Relaxed structures from a DFT study of interstitial F at the Frank partial of interstitial type in Si (Fd-3m)

They can include metastable forms and reference structures, such as a clean host or a free molecule. Learned potentials proposed many of the starting structures, and made any amorphous part.

The defect in the dipole's cell (FSi624, charge -1), relaxed in r2SCAN:
625
Lattice="20.0514 -20.3168 -0.0005 20.2121 20.3168 -0.0013 0 0 15.3992" pbc="T T T"
Si 25.351 -12.396 0.02
Si 18.633 -9.752 0.021
Si 14.1 -9.142 0.008
Si 20.884 -9.012 0.039
Si 14.13 -6.752 0.045
Si 25.567 6.768 0.043
Si 18.809 9.02 0.037
Si 25.601 9.162 0.005
Si 21.061 9.765 0.017
Si 14.341 12.399 0.016
Si 25.365 -10.054 0.057
Si 27.652 -9.527 0.1
Si 27.647 -7.147 0.113
Si 20.911 -6.662 0.078
Si 29.912 -6.564 0.121
Si 23.19 -5.981 0.096
Si 16.362 -5.886 0.068
Si 23.231 -3.607 0.134
Si 16.382 -3.508 0.117
Si 11.806 -2.799 0.121
Si 18.657 -2.735 0.126
Si 21.036 2.744 0.125
Si 27.874 2.811 0.117
Si 23.311 3.519 0.114
Si 16.454 3.609 0.138
Si 23.335 5.899 0.066
Si 16.5 5.984 0.097
Si 9.776 6.562 0.13
Si 18.78 6.669 0.077
Si 12.041 7.144 0.117
Si 12.039 9.525 0.098
Si 14.325 10.056 0.055
Si 29.926 -4.166 0.16
Si 25.519 -2.911 0.156
Si 18.71 -0.364 0.189
Si 20.983 0.374 0.185
Si 14.168 2.901 0.166
Si 9.757 4.166 0.176
Si 25.52 -0.494 0.255
Si 14.179 0.483 0.28
Si 11.921 -0.288 0.425
Si 27.777 0.297 0.385
F 30.701 1.016 0.451
Si 8.305 -1.34 1.473
Si 6.017 -1.139 1.599
Si 33.798 1.153 1.619
Si 19.742 -19.145 1.748
Si 35.813 -1.944 1.728
Si 33.693 -1.104 1.665
Si 5.957 1.123 1.657
Si 3.847 1.953 1.74
Si 37.807 1.988 1.731
Si 22.09 18.344 1.731
Si 19.942 19.159 1.748
Si 17.547 -15.985 1.841
Si 6.406 -4.776 1.841
Si 8.52 -3.635 1.843
Si 22.143 16.001 1.834
Si 24.113 -16.063 1.87
Si 19.746 -15.199 1.857
Si 26.438 -13.254 1.944
Si 13.07 -13.146 1.884
Si 19.741 -12.867 1.901
Si 15.255 -12.197 1.897
Si 21.979 -12.144 1.92
Si 15.26 -9.843 1.931
Si 10.801 -9.557 1.896
Si 17.491 -9.004 1.95
Si 10.871 -7.186 1.89
Si 33.332 -4.735 1.895
Si 35.628 -4.248 1.864
Si 31.602 1.573 1.911
Si 31.178 3.82 1.94
Si 6.359 4.738 1.898
Si 33.319 4.856 1.865
Si 28.824 7.21 1.895
Si 22.211 9.024 1.945
Si 28.901 9.582 1.893
Si 24.443 9.874 1.926
Si 17.716 12.153 1.916
Si 24.455 12.234 1.887
Si 19.953 12.879 1.895
Si 26.639 13.213 1.868
Si 13.251 13.255 1.94
Si 19.946 15.212 1.851
Si 28.737 -10.443 2.028
Si 22.001 -9.808 1.961
Si 24.28 -9.184 1.984
Si 30.998 -7.495 2.033
Si 24.303 -6.821 2.018
Si 17.512 -6.643 1.989
Si 26.586 -6.205 2.042
Si 12.977 -6.008 1.973
Si 19.774 -5.879 2.006
Si 12.976 -3.578 2.036
Si 19.808 -3.517 2.046
Si 15.23 -2.722 2.05
Si 24.463 2.731 2.045
Si 19.885 3.528 2.045
Si 26.712 3.595 2.034
Si 19.923 5.892 2.004
Si 26.721 6.025 1.972
Si 13.11 6.211 2.045
Si 22.186 6.661 1.986
Si 15.391 6.829 2.018
Si 8.691 7.495 2.04
Si 15.416 9.192 1.982
Si 17.693 9.818 1.959
Si 10.953 10.442 2.026
Si 26.624 -3.796 2.075
Si 28.908 -3.146 2.123
Si 22.094 -2.794 2.062
Si 22.129 -0.419 2.112
Si 17.573 0.428 2.121
Si 17.599 2.803 2.065
Si 10.792 3.158 2.136
Si 13.071 3.805 2.081
Si 15.309 -0.33 2.177
Si 24.398 0.337 2.16
Si 28.819 -0.697 2.399
Si 10.881 0.722 2.425
Si 8.831 -0.069 3.335
Si 30.84 0.06 3.445
Si 5.041 -1.934 3.545
Si 32.529 -1.587 3.604
Si 2.885 -1.163 3.646
Si 7.157 1.594 3.576
Si 34.703 1.967 3.587
Si 20.759 -18.342 3.678
Si 36.831 -1.141 3.654
Si 2.845 1.151 3.662
Si 36.842 1.175 3.666
Si 18.921 18.353 3.672
Si 20.823 -15.999 3.777
Si 23.042 -15.263 3.798
Si 16.462 -15.21 3.777
Si 16.416 -12.887 3.818
Si 23.07 -12.949 3.842
Si 18.632 -12.09 3.831
Si 11.946 -10.203 3.827
Si 9.72 -6.535 3.805
Si 5.199 -4.223 3.756
Si 9.745 -4.149 3.791
Si 32.246 -3.878 3.817
Si 7.443 3.88 3.82
Si 34.504 4.257 3.774
Si 29.959 6.611 3.837
Si 32.096 7.756 3.812
Si 27.753 10.24 3.82
Si 21.068 12.107 3.824
Si 27.81 12.603 3.797
Si 23.284 12.91 3.808
Si 16.622 12.958 3.837
Si 23.242 15.233 3.765
Si 16.65 15.273 3.794
Si 18.868 16.009 3.772
Si 25.352 -12.394 3.87
Si 25.368 -10.051 3.907
Si 18.637 -9.749 3.871
Si 27.654 -9.523 3.949
Si 14.101 -9.137 3.86
Si 20.888 -9.008 3.889
Si 14.131 -6.748 3.896
Si 20.915 -6.658 3.927
Si 23.195 -5.975 3.946
Si 16.363 -5.884 3.918
Si 29.905 4.242 3.857
Si 23.335 5.899 3.914
Si 16.5 5.984 3.946
Si 18.78 6.669 3.926
Si 25.567 6.77 3.892
Si 18.81 9.02 3.886
Si 25.6 9.163 3.854
Si 12.04 9.526 3.948
Si 21.061 9.765 3.866
Si 14.325 10.056 3.905
Si 14.341 12.399 3.866
Si 27.651 -7.141 3.963
Si 29.915 -6.559 3.973
Si 29.933 -4.161 4.016
Si 23.238 -3.6 3.983
Si 16.382 -3.506 3.967
Si 25.525 -2.893 4.009
Si 11.806 -2.799 3.97
Si 18.658 -2.734 3.975
Si 18.714 -0.364 4.036
Si 20.989 0.374 4.031
Si 21.037 2.745 3.974
Si 27.882 2.827 3.972
Si 14.168 2.901 4.016
Si 23.312 3.519 3.964
Si 16.454 3.609 3.987
Si 9.757 4.166 4.026
Si 9.776 6.561 3.98
Si 12.041 7.144 3.966
Si 25.518 -0.475 4.118
Si 14.178 0.483 4.129
Si 11.92 -0.288 4.274
Si 27.776 0.308 4.26
Si 8.304 -1.34 5.323
Si 6.016 -1.139 5.449
Si 31.39 1.375 5.377
Si 33.747 -1.105 5.519
Si 5.955 1.122 5.505
Si 33.679 1.157 5.458
Si 19.764 -19.148 5.607
Si 35.852 -1.945 5.59
Si 3.845 1.953 5.588
Si 37.836 1.989 5.598
Si 22.089 18.343 5.578
Si 19.941 19.156 5.594
Si 24.113 -16.063 5.72
Si 17.555 -15.985 5.695
Si 19.751 -15.198 5.709
Si 13.057 -13.184 5.728
Si 15.243 -12.213 5.745
Si 10.869 -7.181 5.742
Si 6.405 -4.776 5.691
Si 33.335 -4.733 5.744
Si 35.63 -4.245 5.716
Si 8.52 -3.635 5.693
Si 31.166 3.676 5.717
Si 6.359 4.738 5.748
Si 33.287 4.804 5.703
Si 24.455 12.234 5.737
Si 19.953 12.879 5.745
Si 26.639 13.213 5.719
Si 19.948 15.211 5.702
Si 22.144 16 5.684
Si 26.438 -13.253 5.794
Si 19.744 -12.866 5.752
Si 21.981 -12.143 5.771
Si 15.255 -9.854 5.781
Si 22.002 -9.808 5.811
Si 10.799 -9.55 5.751
Si 24.279 -9.185 5.833
Si 17.487 -9.009 5.799
Si 17.51 -6.647 5.839
Si 12.976 -6.006 5.825
Si 26.717 6.032 5.825
Si 22.186 6.661 5.835
Si 28.808 7.241 5.765
Si 22.211 9.024 5.794
Si 15.416 9.191 5.832
Si 28.892 9.605 5.756
Si 17.693 9.818 5.808
Si 24.443 9.875 5.776
Si 17.716 12.154 5.765
Si 13.254 13.257 5.79
Si 28.738 -10.442 5.877
Si 31.001 -7.494 5.882
Si 24.302 -6.822 5.867
Si 26.583 -6.206 5.891
Si 19.772 -5.881 5.855
Si 26.619 -3.799 5.924
Si 12.975 -3.577 5.886
Si 19.807 -3.518 5.895
Si 22.093 -2.793 5.91
Si 15.23 -2.722 5.899
Si 24.461 2.735 5.897
Si 17.598 2.803 5.914
Si 19.885 3.528 5.894
Si 26.71 3.6 5.888
Si 13.071 3.804 5.931
Si 19.923 5.892 5.854
Si 13.11 6.21 5.894
Si 15.391 6.829 5.868
Si 8.691 7.496 5.889
Si 10.954 10.444 5.876
Si 28.897 -3.151 5.975
Si 22.12 -0.418 5.964
Si 15.309 -0.33 6.025
Si 24.383 0.342 6.014
Si 17.573 0.428 5.968
Si 10.792 3.158 5.985
Si 28.807 -0.711 6.264
Si 10.88 0.722 6.275
Si 8.83 -0.069 7.185
Si 30.852 0.072 7.2
Si 5.04 -1.935 7.396
Si 32.532 -1.586 7.428
Si 7.155 1.594 7.426
Si 34.661 1.955 7.401
Si 20.772 -18.343 7.535
Si 2.884 -1.165 7.495
Si 36.853 -1.139 7.512
Si 2.855 1.149 7.516
Si 36.812 1.176 7.499
Si 18.936 18.353 7.528
Si 20.826 -15.999 7.629
Si 23.044 -15.263 7.649
Si 16.452 -15.216 7.624
Si 5.201 -4.225 7.608
Si 9.745 -4.147 7.643
Si 34.493 4.244 7.615
Si 23.243 15.233 7.616
Si 16.651 15.271 7.643
Si 18.869 16.009 7.622
Si 16.41 -12.893 7.665
Si 23.071 -12.949 7.692
Si 25.352 -12.395 7.719
Si 18.628 -12.094 7.68
Si 11.946 -10.214 7.674
Si 18.634 -9.752 7.72
Si 14.099 -9.143 7.708
Si 20.885 -9.011 7.739
Si 14.129 -6.752 7.745
Si 9.719 -6.532 7.658
Si 32.247 -3.874 7.663
Si 7.443 3.88 7.669
Si 29.936 4.18 7.66
Si 29.973 6.566 7.663
Si 25.563 6.772 7.746
Si 32.095 7.741 7.655
Si 18.81 9.02 7.736
Si 25.598 9.165 7.706
Si 21.062 9.764 7.716
Si 27.746 10.252 7.681
Si 21.068 12.106 7.674
Si 14.342 12.398 7.715
Si 27.807 12.612 7.654
Si 23.285 12.91 7.658
Si 16.623 12.957 7.687
Si 25.367 -10.052 7.756
Si 27.653 -9.524 7.798
Si 27.65 -7.143 7.811
Si 20.912 -6.661 7.777
Si 29.915 -6.561 7.821
Si 23.191 -5.977 7.795
Si 16.361 -5.887 7.767
Si 23.233 -3.603 7.832
Si 16.38 -3.508 7.817
Si 11.806 -2.799 7.821
Si 18.655 -2.735 7.824
Si 21.033 2.745 7.824
Si 27.882 2.816 7.818
Si 23.308 3.522 7.814
Si 16.454 3.608 7.837
Si 23.332 5.901 7.766
Si 16.501 5.983 7.796
Si 9.776 6.561 7.829
Si 18.781 6.669 7.776
Si 12.041 7.143 7.815
Si 12.04 9.524 7.796
Si 14.326 10.055 7.754
Si 29.934 -4.165 7.861
Si 25.518 -2.896 7.857
Si 18.706 -0.364 7.885
Si 20.976 0.374 7.88
Si 14.168 2.901 7.865
Si 9.756 4.165 7.875
Si 25.503 -0.478 7.966
Si 14.18 0.483 7.979
Si 11.921 -0.288 8.124
Si 27.757 0.302 8.104
Si 31.395 1.365 9.146
Si 8.302 -1.34 9.174
Si 6.014 -1.139 9.299
Si 33.745 -1.109 9.349
Si 33.68 1.153 9.297
Si 35.851 -1.947 9.433
Si 5.958 1.123 9.358
Si 3.849 1.953 9.442
Si 37.818 1.987 9.433
Si 22.093 18.344 9.432
Si 19.751 -19.147 9.451
Si 17.549 -15.987 9.541
Si 6.404 -4.774 9.545
Si 8.52 -3.634 9.545
Si 33.281 4.796 9.547
Si 22.144 16.001 9.535
Si 19.947 19.157 9.45
Si 24.113 -16.063 9.571
Si 19.746 -15.2 9.557
Si 26.438 -13.254 9.643
Si 13.053 -13.192 9.575
Si 19.74 -12.869 9.6
Si 15.239 -12.218 9.593
Si 21.977 -12.146 9.62
Si 15.252 -9.859 9.63
Si 10.799 -9.557 9.598
Si 17.484 -9.012 9.648
Si 10.87 -7.186 9.591
Si 33.332 -4.736 9.589
Si 35.629 -4.247 9.564
Si 31.166 3.655 9.555
Si 6.359 4.737 9.598
Si 28.822 7.211 9.598
Si 22.21 9.024 9.646
Si 28.898 9.584 9.598
Si 24.442 9.875 9.628
Si 17.717 12.152 9.615
Si 24.454 12.235 9.589
Si 19.954 12.878 9.595
Si 26.637 13.216 9.575
Si 13.254 13.255 9.638
Si 19.948 15.211 9.551
Si 28.738 -10.444 9.725
Si 21.999 -9.811 9.66
Si 24.276 -9.189 9.682
Si 31.001 -7.499 9.729
Si 24.297 -6.827 9.716
Si 17.507 -6.65 9.688
Si 26.579 -6.213 9.739
Si 12.977 -6.008 9.674
Si 19.768 -5.884 9.704
Si 12.976 -3.579 9.736
Si 19.802 -3.521 9.744
Si 15.23 -2.723 9.749
Si 24.457 2.732 9.745
Si 19.884 3.528 9.746
Si 26.709 3.594 9.732
Si 19.922 5.892 9.705
Si 26.719 6.025 9.672
Si 13.11 6.211 9.744
Si 22.185 6.661 9.688
Si 15.391 6.828 9.718
Si 8.691 7.494 9.738
Si 15.417 9.19 9.681
Si 17.694 9.817 9.658
Si 10.954 10.44 9.724
Si 26.611 -3.808 9.77
Si 28.889 -3.162 9.816
Si 22.087 -2.797 9.758
Si 22.105 -0.421 9.811
Si 17.573 0.428 9.82
Si 17.598 2.802 9.765
Si 10.792 3.158 9.835
Si 13.071 3.805 9.781
Si 15.309 -0.33 9.876
Si 24.36 0.338 9.855
Si 28.79 -0.724 10.092
Si 10.882 0.722 10.124
Si 8.832 -0.07 11.035
Si 30.855 0.056 10.963
Si 5.04 -1.932 11.248
Si 34.664 1.956 11.239
Si 32.532 -1.597 11.257
Si 2.884 -1.163 11.349
Si 36.813 1.175 11.345
Si 7.159 1.594 11.277
Si 20.76 -18.343 11.382
Si 36.844 -1.14 11.359
Si 2.846 1.151 11.365
Si 18.93 18.353 11.379
Si 20.822 -16 11.478
Si 23.041 -15.265 11.498
Si 16.449 -15.217 11.472
Si 23.069 -12.952 11.542
Si 16.408 -12.894 11.513
Si 18.625 -12.096 11.529
Si 11.946 -10.216 11.523
Si 9.72 -6.536 11.507
Si 5.198 -4.221 11.459
Si 9.746 -4.149 11.492
Si 32.241 -3.882 11.509
Si 7.444 3.88 11.519
Si 29.934 4.168 11.502
Si 34.49 4.243 11.46
Si 29.976 6.556 11.51
Si 32.094 7.739 11.502
Si 27.755 10.234 11.527
Si 21.067 12.107 11.525
Si 27.812 12.6 11.502
Si 23.283 12.91 11.509
Si 16.623 12.955 11.537
Si 23.242 15.234 11.466
Si 16.652 15.269 11.49
Si 18.869 16.009 11.472
Si 25.35 -12.398 11.569
Si 25.364 -10.056 11.605
Si 18.631 -9.755 11.569
Si 27.651 -9.53 11.646
Si 14.098 -9.144 11.558
Si 20.882 -9.014 11.588
Si 14.13 -6.753 11.595
Si 20.907 -6.664 11.626
Si 23.186 -5.984 11.643
Si 16.361 -5.887 11.617
Si 23.335 5.899 11.616
Si 16.5 5.984 11.647
Si 18.78 6.669 11.626
Si 25.567 6.769 11.594
Si 18.809 9.02 11.587
Si 25.6 9.162 11.556
Si 12.04 9.525 11.647
Si 21.06 9.765 11.567
Si 14.326 10.054 11.603
Si 14.343 12.396 11.562
Si 27.646 -7.151 11.659
Si 29.912 -6.572 11.667
Si 29.925 -4.179 11.7
Si 23.224 -3.61 11.68
Si 16.381 -3.509 11.667
Si 25.507 -2.91 11.702
Si 11.806 -2.799 11.671
Si 18.656 -2.735 11.675
Si 18.709 -0.365 11.739
Si 20.981 0.373 11.735
Si 21.035 2.744 11.675
Si 27.876 2.808 11.666
Si 14.168 2.901 11.716
Si 23.31 3.519 11.664
Si 16.454 3.609 11.687
Si 9.757 4.166 11.725
Si 9.776 6.561 11.679
Si 12.041 7.144 11.666
Si 25.473 -0.49 11.799
Si 14.179 0.483 11.829
Si 27.711 0.288 11.913
Si 11.921 -0.288 11.974
Si 31.397 1.382 12.881
Si 8.305 -1.341 13.023
Si 6.018 -1.138 13.149
Si 33.674 1.151 13.128
Si 33.736 -1.112 13.187
Si 5.957 1.123 13.207
Si 19.747 -19.147 13.303
Si 35.845 -1.95 13.284
Si 3.846 1.953 13.29
Si 37.814 1.987 13.283
Si 22.088 18.344 13.284
Si 19.94 19.157 13.302
Si 24.113 -16.063 13.42
Si 17.544 -15.987 13.391
Si 19.743 -15.202 13.407
Si 13.051 -13.19 13.423
Si 19.737 -12.871 13.45
Si 15.239 -12.217 13.442
Si 10.8 -9.559 13.447
Si 10.871 -7.188 13.44
Si 6.405 -4.776 13.392
Si 33.336 -4.743 13.431
Si 35.631 -4.251 13.412
Si 8.52 -3.635 13.393
Si 31.164 3.651 13.407
Si 6.359 4.738 13.448
Si 33.279 4.797 13.391
Si 24.454 12.234 13.438
Si 19.952 12.88 13.446
Si 26.639 13.213 13.419
Si 19.946 15.212 13.402
Si 22.143 16.001 13.385
Si 26.437 -13.254 13.493
Si 21.974 -12.15 13.47
Si 15.253 -9.858 13.479
Si 21.994 -9.817 13.51
Si 24.27 -9.199 13.532
Si 17.485 -9.012 13.498
Si 17.508 -6.649 13.538
Si 12.976 -6.009 13.523
Si 26.722 6.024 13.522
Si 22.186 6.661 13.537
Si 28.831 7.196 13.452
Si 22.211 9.024 13.495
Si 15.416 9.192 13.532
Si 28.903 9.572 13.452
Si 17.693 9.817 13.508
Si 24.443 9.874 13.476
Si 17.715 12.153 13.466
Si 13.253 13.249 13.486
Si 28.737 -10.443 13.576
Si 30.999 -7.497 13.58
Si 24.286 -6.84 13.565
Si 26.564 -6.237 13.587
Si 19.77 -5.883 13.555
Si 26.583 -3.843 13.617
Si 12.976 -3.579 13.586
Si 19.805 -3.52 13.596
Si 22.091 -2.797 13.611
Si 15.23 -2.722 13.599
Si 24.461 2.731 13.596
Si 17.598 2.802 13.615
Si 19.885 3.528 13.596
Si 26.711 3.594 13.58
Si 13.071 3.805 13.631
Si 19.923 5.892 13.554
Si 13.11 6.211 13.594
Si 15.391 6.829 13.568
Si 8.691 7.495 13.589
Si 10.953 10.441 13.575
Si 28.852 -3.217 13.653
Si 22.118 -0.422 13.667
Si 15.309 -0.33 13.727
Si 24.381 0.337 13.712
Si 17.572 0.428 13.671
Si 10.792 3.158 13.685
Si 28.681 -0.798 13.865
Si 10.881 0.722 13.974
Si 30.811 -0.152 14.469
Si 8.832 -0.069 14.885
Si 5.041 -1.933 15.096
Si 32.534 -1.618 15.11
Si 7.157 1.594 15.126
Si 34.642 1.978 15.069
Si 20.762 -18.343 15.23
Si 2.886 -1.163 15.197
Si 36.83 -1.136 15.211
Si 2.847 1.151 15.214
Si 36.794 1.18 15.19
Si 18.92 18.356 15.231
Si 20.823 -15.999 15.326
Si 23.041 -15.264 15.348
Si 16.449 -15.214 15.323
Si 5.199 -4.223 15.307
Si 9.746 -4.149 15.341
Si 34.482 4.262 15.313
Si 27.811 12.603 15.348
Si 23.242 15.234 15.315
Si 16.65 15.27 15.342
Si 18.866 16.011 15.322
Si 23.069 -12.95 15.392
Si 16.409 -12.89 15.363
Si 18.627 -12.093 15.379
Si 11.947 -10.216 15.372
Si 9.72 -6.535 15.355
Si 32.245 -3.904 15.354
Si 7.443 3.88 15.369
Si 29.947 4.134 15.373
Si 29.987 6.537 15.37
Si 32.099 7.738 15.355
Si 27.753 10.24 15.371
Si 21.068 12.106 15.374
Si 23.284 12.91 15.358
Si 16.622 12.956 15.388
